Relaxed structures from a DFT study of OH on Se's site in free-standing monolayer 2H-WSe2

They can include metastable forms and reference structures, such as a clean host or a free molecule. Learned potentials proposed many of the starting structures, and made any amorphous part.

A slab (HOSe71W36, charge -2, net moment 1 μB), relaxed in r2SCAN+rVV10:
109
Lattice="19.7951 0 0 -9.8975 17.143 0 0 0 19" pbc="T T F"
Se 0.001 1.867 7.344
Se -8.221 16.158 7.515
Se 8.221 16.156 7.513
Se 6.59 1.91 7.647
Se 13.207 1.91 7.647
Se -3.293 7.609 7.637
Se 0 7.596 7.636
Se 3.295 7.609 7.637
Se -4.944 10.466 7.641
Se -1.647 10.468 7.644
Se 1.648 10.468 7.644
Se 4.945 10.466 7.641
Se 8.244 10.464 7.633
Se 11.552 10.463 7.633
Se -6.585 13.321 7.606
Se -3.294 13.335 7.632
Se 0 13.335 7.639
Se 3.294 13.334 7.631
Se 6.586 13.321 7.606
Se 9.898 13.312 7.588
Se -4.945 16.207 7.613
Se -1.65 16.198 7.65
Se 1.65 16.198 7.65
Se 4.945 16.206 7.612
Se 9.898 1.907 7.665
Se 3.237 1.974 7.674
Se 16.56 1.973 7.673
Se -1.659 4.706 7.679
Se 1.661 4.707 7.678
Se 4.961 4.761 7.655
Se 8.251 4.753 7.669
Se 11.546 4.753 7.669
Se 14.836 4.76 7.655
Se 6.598 7.61 7.658
Se 9.898 7.608 7.657
Se 13.199 7.61 7.658
W -0.003 0.039 9.06
W 8.254 14.289 9.236
W 11.542 14.289 9.236
W -6.637 17.137 9.241
W 6.638 17.135 9.239
W 6.584 0.005 9.305
W 9.898 -0.001 9.319
W 13.212 0.005 9.305
W -1.358 2.743 9.289
W 1.36 2.745 9.289
W 8.238 2.842 9.33
W 11.558 2.842 9.329
W 4.967 2.875 9.322
W 14.83 2.874 9.322
W 0.001 5.707 9.305
W 3.337 5.727 9.313
W 6.599 5.709 9.327
W 9.898 5.711 9.329
W 13.198 5.709 9.327
W 16.461 5.727 9.313
W -4.934 8.567 9.312
W -1.645 8.558 9.307
W 1.646 8.558 9.307
W 4.935 8.567 9.312
W 8.25 8.574 9.313
W 11.546 8.573 9.313
W -6.598 11.436 9.291
W -3.3 11.431 9.3
W 0 11.431 9.303
W 3.301 11.431 9.3
W 6.6 11.436 9.291
W 9.898 11.43 9.282
W -4.956 14.296 9.279
W -1.649 14.285 9.303
W 1.65 14.285 9.303
W 4.957 14.296 9.278
Se 3.181 1.91 10.909
Se 16.615 1.908 10.909
O 0.002 2.256 10.88
Se -6.621 13.364 10.936
Se 6.621 13.364 10.935
Se 9.898 13.359 10.915
Se -5.002 16.207 10.936
Se 5.003 16.207 10.935
Se -8.335 16.265 10.856
Se 8.334 16.264 10.858
Se 6.578 1.889 10.995
Se 9.898 1.895 10.99
Se 13.219 1.889 10.994
Se -1.647 4.723 10.95
Se 1.65 4.724 10.95
Se 4.949 4.76 10.993
Se 8.248 4.754 10.991
Se 11.549 4.754 10.991
Se 14.849 4.759 10.993
Se -3.288 7.618 10.986
Se 0.001 7.598 10.974
Se 3.29 7.618 10.986
Se 6.597 7.626 10.979
Se 9.898 7.626 10.982
Se 13.2 7.626 10.979
Se -4.952 10.486 10.963
Se -1.65 10.475 10.963
Se 1.651 10.474 10.963
Se 4.954 10.485 10.962
Se 8.251 10.494 10.959
Se 11.545 10.494 10.959
Se -3.315 13.344 10.956
Se 0.001 13.334 10.968
Se 3.316 13.344 10.956
Se -1.664 16.187 10.97
Se 1.665 16.187 10.97
H 0.002 2.851 11.656

A slab (HOSe71W36, charge -2, net moment 1 μB), relaxed in r2SCAN+rVV10:
109
Lattice="19.7951 0 0 -9.8975 17.143 0 0 0 19" pbc="T T F"
Se -0.082 1.953 7.592
Se -4.864 16.141 7.625
Se 16.451 1.924 7.802
Se -1.688 4.793 7.802
Se 1.656 4.751 7.802
Se 0.002 7.626 7.849
Se 4.945 16.187 7.849
Se 8.263 16.192 7.802
Se 3.287 1.858 7.861
Se 6.601 1.881 7.873
Se 9.898 1.905 7.879
Se 13.182 1.906 7.869
Se 4.947 4.733 7.87
Se 8.236 4.75 7.891
Se 11.532 4.767 7.889
Se 14.819 4.779 7.859
Se -3.307 7.633 7.868
Se 3.305 7.599 7.878
Se 6.598 7.611 7.894
Se 9.893 7.622 7.9
Se 13.186 7.63 7.889
Se -4.948 10.477 7.879
Se -1.638 10.477 7.865
Se 1.66 10.474 7.877
Se 4.96 10.471 7.885
Se 8.255 10.481 7.893
Se 11.552 10.492 7.891
Se -6.577 13.344 7.873
Se -3.309 13.333 7.91
Se 0.008 13.33 7.874
Se 3.308 13.327 7.877
Se 6.62 13.339 7.878
Se 9.922 13.349 7.869
Se -8.213 16.224 7.86
Se -1.654 16.201 7.911
Se 1.656 16.182 7.865
H 1.525 1.025 9.346
W -0.063 0.156 9.421
W -1.629 2.846 9.396
W 1.484 2.836 9.421
W 9.94 0.01 9.543
W 16.516 0.019 9.476
W 4.933 2.831 9.522
W 8.258 2.843 9.548
W 11.545 2.857 9.545
W 14.847 2.869 9.511
W -0.006 5.69 9.476
W 3.273 5.668 9.519
W 6.582 5.697 9.548
W 13.191 5.719 9.543
W 16.487 5.71 9.51
W -4.949 8.575 9.545
W -1.64 8.57 9.526
W 1.648 8.557 9.528
W 4.946 8.564 9.548
W -6.581 11.429 9.547
W -3.286 11.389 9.543
W 0.006 11.422 9.539
W 3.312 11.422 9.543
W 6.604 11.436 9.548
W 9.905 11.452 9.548
W -8.233 14.313 9.522
W -1.63 14.275 9.541
W 1.66 14.285 9.539
W 4.962 14.295 9.528
W 8.276 14.332 9.519
W -4.957 14.442 9.529
W -6.292 16.965 9.496
W -3.439 17.072 9.529
W 3.307 17.137 9.526
W 9.883 5.708 9.557
W 8.243 8.574 9.558
W 11.545 8.587 9.556
O -0.116 1.973 10.451
Se 3.193 1.849 11.098
Se 16.563 1.923 11.129
Se -1.631 4.697 11.129
Se -8.253 16.31 11.098
Se 6.573 1.876 11.197
Se 9.901 1.901 11.214
Se 13.219 1.903 11.189
Se 1.592 4.67 11.154
Se 4.915 4.716 11.193
Se 8.228 4.744 11.214
Se 11.546 4.76 11.211
Se 14.855 4.758 11.187
Se -3.286 7.603 11.189
Se -0.001 7.576 11.17
Se 3.284 7.577 11.189
Se 6.587 7.606 11.213
Se 9.894 7.621 11.217
Se 13.198 7.622 11.211
Se -4.943 10.477 11.214
Se -1.634 10.461 11.208
Se 1.656 10.46 11.198
Se 4.954 10.474 11.21
Se 8.254 10.493 11.212
Se 11.553 10.503 11.213
Se -3.318 13.342 11.168
Se 0.01 13.329 11.207
Se 3.317 13.337 11.197
Se -6.587 13.371 11.197
Se 6.628 13.369 11.189
Se 9.92 13.385 11.193
Se -1.665 16.205 11.168
Se 1.672 16.186 11.209
Se 4.988 16.215 11.17
Se 8.3 16.288 11.154
Se -4.905 16.165 11.408

A slab (HOSe71W36, charge -2, net moment 1 μB), relaxed in r2SCAN+rVV10:
109
Lattice="19.7951 0 0 -9.8975 17.143 0 0 0 19" pbc="T T F"
Se 0 1.906 7.322
Se 3.288 1.939 7.674
Se 6.596 1.908 7.694
Se 9.899 1.911 7.723
Se 13.2 1.908 7.694
Se 16.51 1.944 7.679
Se -1.677 4.712 7.69
Se 1.675 4.708 7.69
Se 4.965 4.771 7.7
Se 8.251 4.764 7.727
Se 11.544 4.764 7.727
Se 14.827 4.772 7.697
Se -3.301 7.615 7.694
Se 0.001 7.604 7.683
Se 3.301 7.615 7.694
Se 6.599 7.623 7.727
Se 9.898 7.619 7.729
Se 13.195 7.622 7.727
Se -4.952 10.471 7.721
Se -1.65 10.469 7.71
Se 1.651 10.469 7.71
Se 4.951 10.473 7.719
Se 8.245 10.473 7.729
Se 11.549 10.472 7.729
Se -6.603 13.333 7.695
Se -3.303 13.331 7.71
Se 0.001 13.331 7.704
Se 3.304 13.332 7.71
Se 6.603 13.333 7.695
Se 9.898 13.32 7.706
Se -8.289 16.19 7.677
Se -4.955 16.191 7.678
Se -1.652 16.193 7.711
Se 1.655 16.193 7.711
Se 4.958 16.192 7.68
Se 8.297 16.195 7.683
W 0.012 0.26 9.248
W -1.437 2.707 9.249
W 1.444 2.697 9.247
W 3.284 0.012 9.315
W 16.513 0.015 9.317
W -0.001 5.682 9.318
W 6.577 0.008 9.36
W 9.899 -0.001 9.373
W 13.219 0.008 9.362
W 8.23 2.848 9.381
W 11.567 2.849 9.381
W 4.962 2.876 9.355
W 14.829 2.882 9.356
W 3.325 5.718 9.356
W 6.595 5.714 9.384
W 9.899 5.717 9.393
W 13.2 5.714 9.385
W 16.463 5.718 9.357
W -1.648 8.549 9.362
W 1.649 8.55 9.362
W -4.932 8.563 9.382
W 4.931 8.567 9.382
W 8.25 8.568 9.393
W 11.546 8.567 9.393
W -6.593 11.446 9.382
W -3.299 11.423 9.374
W 0.001 11.428 9.369
W 3.3 11.424 9.374
W 6.591 11.445 9.382
W 9.897 11.431 9.384
W -4.966 14.295 9.361
W -1.647 14.282 9.368
W 1.648 14.282 9.369
W 4.966 14.294 9.362
W 8.252 14.272 9.357
W 11.543 14.273 9.356
O 0 1.903 10.69
Se -1.618 4.648 10.949
Se 1.616 4.643 10.948
Se 3.204 1.918 10.966
Se 6.569 1.898 11.04
Se 9.898 1.902 11.036
Se 13.225 1.897 11.041
Se 16.594 1.923 10.962
Se 4.939 4.755 11.037
Se 8.243 4.755 11.048
Se 11.552 4.755 11.049
Se 14.854 4.757 11.041
Se -3.279 7.598 11.043
Se 0.001 7.563 11.009
Se 3.279 7.598 11.042
Se 6.587 7.62 11.048
Se 13.207 7.619 11.049
Se -4.944 10.476 11.04
Se -1.644 10.459 11.028
Se 1.645 10.46 11.028
Se 4.944 10.477 11.042
Se 8.242 10.485 11.047
Se 11.552 10.484 11.047
Se -3.309 13.342 11.026
Se 0 13.332 11.034
Se 3.309 13.342 11.027
Se -6.607 13.361 11.04
Se 6.607 13.361 11.041
Se 9.898 13.351 11.032
Se -4.992 16.213 11.01
Se -1.664 16.193 11.025
Se 1.665 16.193 11.026
Se 4.994 16.213 11.011
Se -8.313 16.274 10.962
Se 8.323 16.278 10.957
Se 9.897 7.619 11.06
H 0 1.897 11.678

A slab (HOSe71W36, charge -2, net moment 3 μB), relaxed in r2SCAN+rVV10:
109
Lattice="19.7951 0 0 -9.8975 17.143 0 0 0 19" pbc="T T F"
Se -0.031 1.922 7.601
Se 3.341 1.896 7.642
Se -8.219 16.157 7.641
Se 6.601 1.907 7.74
Se 9.899 1.904 7.742
Se 13.191 1.915 7.742
Se 16.468 1.916 7.664
Se 1.648 4.732 7.706
Se -1.674 4.779 7.665
Se 4.95 4.76 7.729
Se 11.541 4.765 7.747
Se 14.828 4.772 7.737
Se -3.31 7.618 7.742
Se 0 7.617 7.716
Se 3.299 7.612 7.731
Se 6.599 7.616 7.749
Se 13.19 7.622 7.747
Se -4.947 10.475 7.742
Se -1.647 10.473 7.741
Se 1.654 10.473 7.735
Se 4.953 10.473 7.749
Se 8.25 10.477 7.749
Se -6.599 13.329 7.74
Se -3.288 13.323 7.73
Se 0.005 13.33 7.739
Se 3.304 13.33 7.735
Se 6.604 13.337 7.731
Se 9.9 13.332 7.729
Se -4.931 16.18 7.72
Se -1.635 16.185 7.73
Se 1.653 16.19 7.741
Se 4.95 16.191 7.716
Se 8.273 16.206 7.706
Se 8.247 4.763 7.752
Se 9.893 7.621 7.756
Se 11.545 10.476 7.752
W 0.112 0.03 9.286
W 3.277 0.012 9.341
W 1.677 2.746 9.286
W 18.086 2.89 9.306
W 9.898 -0.001 9.403
W 16.492 0.043 9.355
W 4.913 2.845 9.382
W 8.253 2.85 9.406
W 11.537 2.863 9.408
W 14.873 2.852 9.386
W -3.282 5.694 9.386
W -0.039 5.695 9.355
W 3.297 5.698 9.378
W 6.586 5.708 9.407
W 9.9 5.715 9.415
W 13.184 5.721 9.407
W -1.64 8.558 9.393
W 1.643 8.562 9.391
W 4.945 8.559 9.406
W 8.241 8.575 9.415
W 11.548 8.568 9.415
W 14.836 8.576 9.408
W -6.59 11.427 9.406
W -3.298 11.428 9.403
W 0.01 11.424 9.399
W 3.296 11.43 9.402
W 6.606 11.438 9.406
W 9.897 11.442 9.407
W -8.256 14.323 9.381
W -4.934 14.278 9.388
W -1.649 14.285 9.398
W 1.658 14.279 9.399
W 4.953 14.296 9.391
W 8.261 14.296 9.378
W -3.285 17.133 9.388
W 3.316 17.14 9.393
O -0.078 1.949 10.428
Se 6.575 1.899 11.046
Se 16.545 1.906 11.041
Se -1.627 4.718 11.04
Se 1.608 4.653 10.98
Se 0.002 7.582 11.042
Se -6.605 13.356 11.046
Se -4.969 16.202 11.023
Se 4.981 16.206 11.042
Se 8.321 16.281 10.979
Se 3.254 1.873 11.05
Se 9.897 1.898 11.071
Se 13.213 1.908 11.051
Se 4.924 4.744 11.053
Se 8.239 4.757 11.07
Se 11.548 4.76 11.076
Se 14.853 4.758 11.053
Se -3.294 7.602 11.051
Se 3.281 7.592 11.055
Se 6.589 7.612 11.072
Se 9.892 7.622 11.077
Se 13.199 7.618 11.077
Se -4.943 10.479 11.071
Se -1.644 10.465 11.058
Se 1.652 10.464 11.061
Se 4.948 10.476 11.062
Se 8.249 10.488 11.072
Se 11.547 10.486 11.07
Se -3.296 13.334 11.064
Se 0.004 13.331 11.061
Se 3.311 13.337 11.061
Se 6.613 13.362 11.055
Se 9.9 13.363 11.053
Se -8.243 16.245 11.051
Se -1.649 16.187 11.064
Se 1.662 16.191 11.058
H -0.116 1.971 11.399

A slab (HOSe71W36, charge +1), relaxed in HSE06:
109
Lattice="19.7233 0 0 -9.8616 17.0809 0 0 0 19" pbc="T T F"
Se -0.031 1.916 7.697
Se 3.309 1.937 7.888
Se 16.423 1.917 7.9
Se -1.666 4.747 7.9
Se 1.65 4.748 7.894
Se 4.939 4.761 7.946
Se 14.777 4.754 7.948
Se -0.007 7.6 7.934
Se 9.852 13.269 7.945
Se -8.241 16.094 7.888
Se -4.925 16.128 7.923
Se 4.92 16.134 7.933
Se 8.219 16.125 7.893
Se 6.577 1.908 7.951
Se 9.86 1.907 7.967
Se 13.143 1.907 7.953
Se 8.218 4.752 7.973
Se 11.498 4.751 7.972
Se -3.298 7.592 7.953
Se 3.286 7.591 7.955
Se 6.575 7.597 7.971
Se 9.858 7.594 7.979
Se 13.14 7.594 7.972
Se -4.939 10.435 7.967
Se -1.651 10.44 7.96
Se 1.641 10.441 7.959
Se 4.93 10.438 7.968
Se 8.213 10.435 7.971
Se 11.499 10.435 7.973
Se -6.581 13.277 7.951
Se -3.293 13.284 7.96
Se -0.005 13.288 7.96
Se 3.283 13.286 7.958
Se 6.574 13.286 7.954
Se -1.646 16.138 7.959
Se 1.638 16.137 7.959
H 1.649 0.946 9.396
W -0.034 0.105 9.502
W -1.57 2.804 9.5
W 1.535 2.824 9.503
W 3.285 0.001 9.564
W 6.554 0.007 9.609
W 9.858 0.007 9.623
W 13.156 0.009 9.61
W 16.454 0.016 9.564
W 8.21 2.849 9.628
W 4.918 2.862 9.599
W 11.508 2.85 9.629
W 14.808 2.852 9.6
W -0.005 5.67 9.565
W 3.27 5.671 9.599
W 6.566 5.697 9.629
W 9.858 5.696 9.64
W 13.148 5.694 9.63
W 16.439 5.678 9.6
W -1.648 8.53 9.611
W 1.635 8.531 9.611
W 4.923 8.536 9.628
W 8.213 8.543 9.639
W 11.501 8.542 9.64
W 14.791 8.536 9.629
W -3.296 11.387 9.624
W -0.005 11.387 9.621
W 3.284 11.389 9.624
W 6.574 11.396 9.628
W 9.854 11.392 9.629
W 13.142 11.393 9.628
W -4.947 14.248 9.609
W -1.652 14.239 9.62
W 1.641 14.239 9.62
W 4.935 14.247 9.61
W 11.486 14.237 9.598
W 8.229 14.26 9.598
O -0.03 1.915 10.531
Se 3.211 1.922 11.226
Se 16.522 1.91 11.219
Se -1.611 4.664 11.22
Se 1.594 4.669 11.227
Se -8.277 16.186 11.226
Se 8.258 16.213 11.226
Se 6.545 1.902 11.275
Se 9.859 1.9 11.289
Se 13.174 1.902 11.276
Se 4.907 4.741 11.275
Se 8.207 4.744 11.295
Se 11.509 4.743 11.296
Se 14.809 4.735 11.275
Se -3.278 7.567 11.277
Se -0.006 7.554 11.257
Se 3.266 7.567 11.273
Se 6.563 7.592 11.297
Se 9.857 7.594 11.303
Se 13.152 7.589 11.297
Se -4.934 10.439 11.29
Se -1.647 10.429 11.279
Se 1.637 10.429 11.279
Se 4.925 10.442 11.288
Se 8.212 10.448 11.296
Se 11.5 10.448 11.295
Se -6.593 13.309 11.275
Se -3.302 13.294 11.277
Se -0.005 13.288 11.282
Se 3.292 13.296 11.279
Se 6.586 13.316 11.273
Se 9.853 13.308 11.275
Se -1.659 16.14 11.277
Se 1.65 16.14 11.278
Se -4.964 16.151 11.264
Se 4.96 16.156 11.256

A slab (HOSe71W36, net moment 1 μB), relaxed in HSE06:
109
Lattice="19.7233 0 0 -9.8616 17.0809 0 0 0 19" pbc="T T F"
Se -0.001 1.898 7.499
Se 3.281 1.919 7.658
Se 6.571 1.905 7.694
Se 9.863 1.903 7.703
Se 13.154 1.905 7.696
Se 16.443 1.918 7.659
Se -1.657 4.728 7.659
Se 1.659 4.728 7.658
Se 4.94 4.75 7.69
Se 8.221 4.747 7.707
Se 11.505 4.747 7.708
Se 14.786 4.749 7.692
Se -3.29 7.584 7.695
Se 0.001 7.589 7.677
Se 3.292 7.585 7.694
Se 6.578 7.591 7.707
Se 9.863 7.591 7.711
Se 13.147 7.591 7.707
Se -4.934 10.435 7.703
Se -1.645 10.435 7.695
Se 1.647 10.436 7.696
Se 4.936 10.436 7.703
Se 8.22 10.436 7.707
Se 11.505 10.436 7.707
Se -6.582 13.285 7.694
Se -3.29 13.284 7.695
Se 0.001 13.285 7.695
Se 3.292 13.284 7.696
Se 6.583 13.285 7.695
Se 9.862 13.275 7.691
Se -8.239 16.127 7.658
Se -4.932 16.133 7.676
Se -1.643 16.135 7.695
Se 1.646 16.135 7.696
Se 4.934 16.133 7.678
Se 8.24 16.127 7.659
W 3.267 0.012 9.314
W 6.563 0.003 9.349
W 16.458 0.012 9.317
W 0.001 0.11 9.262
W -1.549 2.793 9.264
W 1.549 2.791 9.262
W 4.917 2.857 9.345
W 14.808 2.857 9.347
W 0.001 5.67 9.316
W 3.29 5.676 9.345
W 16.436 5.676 9.347
W -1.639 8.528 9.35
W 1.641 8.528 9.35
W -4.939 14.243 9.349
W 8.235 14.241 9.346
W 11.49 14.241 9.345
W 9.863 0.002 9.359
W 13.162 0.003 9.351
W 8.213 2.846 9.364
W 11.512 2.846 9.365
W 6.572 5.692 9.365
W 9.863 5.693 9.371
W 13.153 5.691 9.367
W -4.926 8.535 9.364
W 4.928 8.535 9.364
W 8.219 8.54 9.371
W 11.507 8.54 9.371
W -6.576 11.393 9.364
W -3.288 11.386 9.358
W 0.001 11.384 9.355
W 3.29 11.386 9.359
W 6.578 11.393 9.364
W 9.863 11.391 9.366
W -1.645 14.235 9.354
W 1.647 14.235 9.355
W 4.941 14.243 9.351
O -0.001 1.899 10.52
Se 3.205 1.901 10.972
Se 6.551 1.897 11.014
Se 9.862 1.896 11.023
Se 13.174 1.897 11.016
Se 16.52 1.901 10.974
Se -1.604 4.672 10.974
Se 1.607 4.67 10.972
Se 4.92 4.738 11.02
Se 8.214 4.741 11.029
Se 11.51 4.741 11.03
Se 14.806 4.738 11.022
Se -3.274 7.571 11.015
Se 0.001 7.556 10.999
Se 3.276 7.571 11.014
Se 6.57 7.589 11.029
Se 9.863 7.591 11.033
Se 13.155 7.589 11.029
Se -4.929 10.439 11.023
Se -1.641 10.429 11.014
Se 1.643 10.428 11.014
Se 4.93 10.439 11.023
Se 8.218 10.443 11.029
Se 11.507 10.444 11.029
Se -6.585 13.306 11.014
Se -3.294 13.291 11.013
Se 0 13.285 11.015
Se 3.295 13.291 11.014
Se 6.587 13.306 11.016
Se 9.863 13.298 11.021
Se -4.961 16.149 10.998
Se -1.652 16.135 11.013
Se 1.653 16.135 11.015
Se 4.962 16.149 11
Se -8.261 16.202 10.973
Se 8.265 16.202 10.973
H -0.003 1.9 11.501

A slab (HOSe71W36, net moment 1 μB), relaxed in HSE06:
109
Lattice="19.7233 0 0 -9.8616 17.0809 0 0 0 19" pbc="T T F"
Se -0.041 1.875 7.628
Se 3.278 1.907 7.699
Se 6.569 1.902 7.74
Se 9.86 1.903 7.748
Se 13.152 1.908 7.74
Se 16.43 1.908 7.705
Se 1.647 4.733 7.699
Se 4.928 4.743 7.743
Se -1.665 4.787 7.665
Se 14.787 4.756 7.736
Se -3.294 7.602 7.738
Se 0.001 7.601 7.727
Se 3.289 7.584 7.741
Se 13.146 7.595 7.75
Se -4.93 10.439 7.745
Se -1.642 10.444 7.738
Se 1.648 10.441 7.739
Se 4.935 10.433 7.749
Se -6.569 13.274 7.738
Se -3.282 13.284 7.738
Se 0.005 13.288 7.741
Se 3.292 13.284 7.741
Se 6.584 13.281 7.741
Se 9.869 13.272 7.736
Se -8.197 16.094 7.668
Se -4.923 16.128 7.726
Se -1.639 16.135 7.739
Se 1.645 16.136 7.741
Se 4.929 16.13 7.721
Se 8.224 16.115 7.703
Se 8.215 4.746 7.752
Se 11.503 4.748 7.752
Se 6.574 7.588 7.752
Se 9.86 7.59 7.756
Se 8.22 10.433 7.752
Se 11.507 10.433 7.75
W 1.594 2.819 9.315
W -1.637 2.928 9.311
W -9.799 17.045 9.311
W 3.265 0.002 9.362
W 6.572 0.001 9.395
W 9.862 0.002 9.404
W 13.16 0.003 9.394
W 16.447 0 9.362
W 4.904 2.838 9.393
W 8.209 2.847 9.409
W 11.509 2.849 9.408
W 14.809 2.857 9.389
W -3.272 5.695 9.39
W -0.009 5.676 9.362
W 3.267 5.675 9.393
W 6.568 5.689 9.412
W 9.858 5.692 9.416
W 13.152 5.697 9.409
W -4.93 8.544 9.408
W -1.643 8.542 9.394
W 1.644 8.538 9.395
W 4.927 8.532 9.409
W 8.215 8.538 9.416
W 11.505 8.54 9.415
W -6.571 11.386 9.408
W -3.284 11.389 9.403
W 0.004 11.388 9.401
W 3.29 11.387 9.404
W 6.578 11.387 9.409
W 9.866 11.386 9.409
W -8.21 14.246 9.39
W -4.93 14.234 9.394
W -1.642 14.237 9.4
W 1.649 14.237 9.401
W 4.938 14.242 9.395
W 8.236 14.24 9.39
O -0.031 1.877 10.41
Se 3.212 1.892 11.023
Se 16.5 1.908 11.011
Se 1.601 4.684 11.024
Se 0 7.57 11.04
Se -4.95 16.143 11.04
Se 4.955 16.146 11.046
Se 8.257 16.176 11.015
Se 6.551 1.895 11.059
Se 9.861 1.898 11.067
Se 13.171 1.902 11.056
Se -1.621 4.736 11.054
Se 4.909 4.732 11.058
Se 8.21 4.74 11.074
Se 11.51 4.743 11.072
Se 14.808 4.746 11.056
Se -3.279 7.588 11.058
Se 3.273 7.573 11.06
Se 6.567 7.586 11.075
Se 9.861 7.59 11.077
Se 13.154 7.592 11.073
Se -4.925 10.442 11.069
Se -1.639 10.436 11.061
Se 1.644 10.434 11.062
Se 4.93 10.437 11.067
Se 8.219 10.442 11.073
Se 11.509 10.441 11.073
Se -6.574 13.294 11.058
Se -3.287 13.291 11.061
Se 0.004 13.288 11.061
Se 3.297 13.291 11.06
Se 6.588 13.301 11.056
Se 9.871 13.296 11.057
Se -1.647 16.135 11.061
Se 1.654 16.137 11.06
Se -8.218 16.158 11.051
H -0.024 1.881 11.372

A slab (HOSe71W36, charge +1), relaxed in rev-vdW-DF2:
109
Lattice="19.8263 0 0 -9.9132 17.1701 0 0 0 19" pbc="T T F"
Se 0.001 1.907 7.577
Se 3.313 1.924 7.67
Se 6.61 1.915 7.717
Se 9.913 1.913 7.727
Se 13.217 1.915 7.716
Se 16.514 1.924 7.67
Se -1.67 4.768 7.669
Se 1.67 4.769 7.67
Se 4.964 4.774 7.716
Se 8.263 4.773 7.73
Se 11.563 4.773 7.729
Se 14.862 4.774 7.715
Se -3.311 7.629 7.716
Se 0 7.633 7.701
Se 3.311 7.629 7.716
Se 6.613 7.632 7.729
Se 9.913 7.631 7.735
Se 13.213 7.632 7.729
Se -4.961 10.49 7.726
Se -1.655 10.492 7.718
Se 1.655 10.492 7.718
Se 4.961 10.49 7.726
Se 8.263 10.489 7.73
Se 11.564 10.489 7.73
Se 6.615 13.35 7.716
Se 9.913 13.346 7.716
Se -6.614 13.35 7.717
Se -3.307 13.353 7.718
Se 0 13.354 7.72
Se 3.307 13.353 7.718
Se -8.271 16.202 7.671
Se -4.955 16.215 7.702
Se -1.652 16.219 7.718
Se 1.652 16.219 7.718
Se 4.955 16.215 7.701
Se 8.271 16.202 7.671
W 0 0.04 9.307
W -1.618 2.842 9.305
W 1.618 2.843 9.306
W 3.28 0.015 9.356
W 6.6 0.005 9.393
W 9.913 0.002 9.402
W 13.227 0.005 9.392
W 16.547 0.014 9.355
W 4.94 2.861 9.39
W 8.256 2.864 9.408
W 11.571 2.864 9.407
W 14.887 2.861 9.389
W -3.295 5.709 9.389
W -0.001 5.695 9.355
W 3.295 5.709 9.389
W 6.607 5.723 9.409
W 9.913 5.723 9.416
W 13.219 5.723 9.409
W -1.652 8.575 9.392
W 1.653 8.575 9.392
W 4.956 8.58 9.407
W 8.261 8.585 9.416
W 11.566 8.585 9.416
W 14.87 8.58 9.407
W -3.306 11.445 9.402
W 0 11.443 9.399
W 3.307 11.446 9.402
W 6.613 11.45 9.408
W 9.913 11.449 9.409
W 13.213 11.45 9.408
W -8.269 14.324 9.39
W -4.966 14.314 9.393
W -1.655 14.31 9.399
W 1.656 14.31 9.399
W 4.966 14.313 9.393
W 8.269 14.323 9.39
O 0 1.909 10.444
Se 3.238 1.912 11.038
Se 16.588 1.911 11.037
Se -1.623 4.711 11.037
Se 1.622 4.711 11.037
Se -8.297 16.273 11.038
Se 8.297 16.272 11.038
Se 6.59 1.908 11.078
Se 9.913 1.907 11.087
Se 13.237 1.908 11.078
Se 4.943 4.762 11.078
Se 8.257 4.767 11.094
Se 11.57 4.767 11.094
Se 14.883 4.762 11.077
Se -3.295 7.614 11.077
Se 0 7.598 11.058
Se 3.295 7.615 11.078
Se 6.604 7.629 11.094
Se 9.913 7.631 11.098
Se 13.222 7.629 11.094
Se -4.956 10.493 11.087
Se -1.651 10.483 11.078
Se 1.651 10.483 11.078
Se 4.956 10.493 11.087
Se 8.261 10.498 11.094
Se 11.566 10.498 11.094
Se -6.618 13.371 11.078
Se -3.312 13.36 11.079
Se 0 13.354 11.079
Se 3.312 13.36 11.078
Se 6.619 13.371 11.078
Se 9.913 13.37 11.078
Se -4.986 16.233 11.059
Se -1.661 16.22 11.079
Se 1.661 16.22 11.078
Se 4.986 16.233 11.058
H 0.001 1.91 11.423
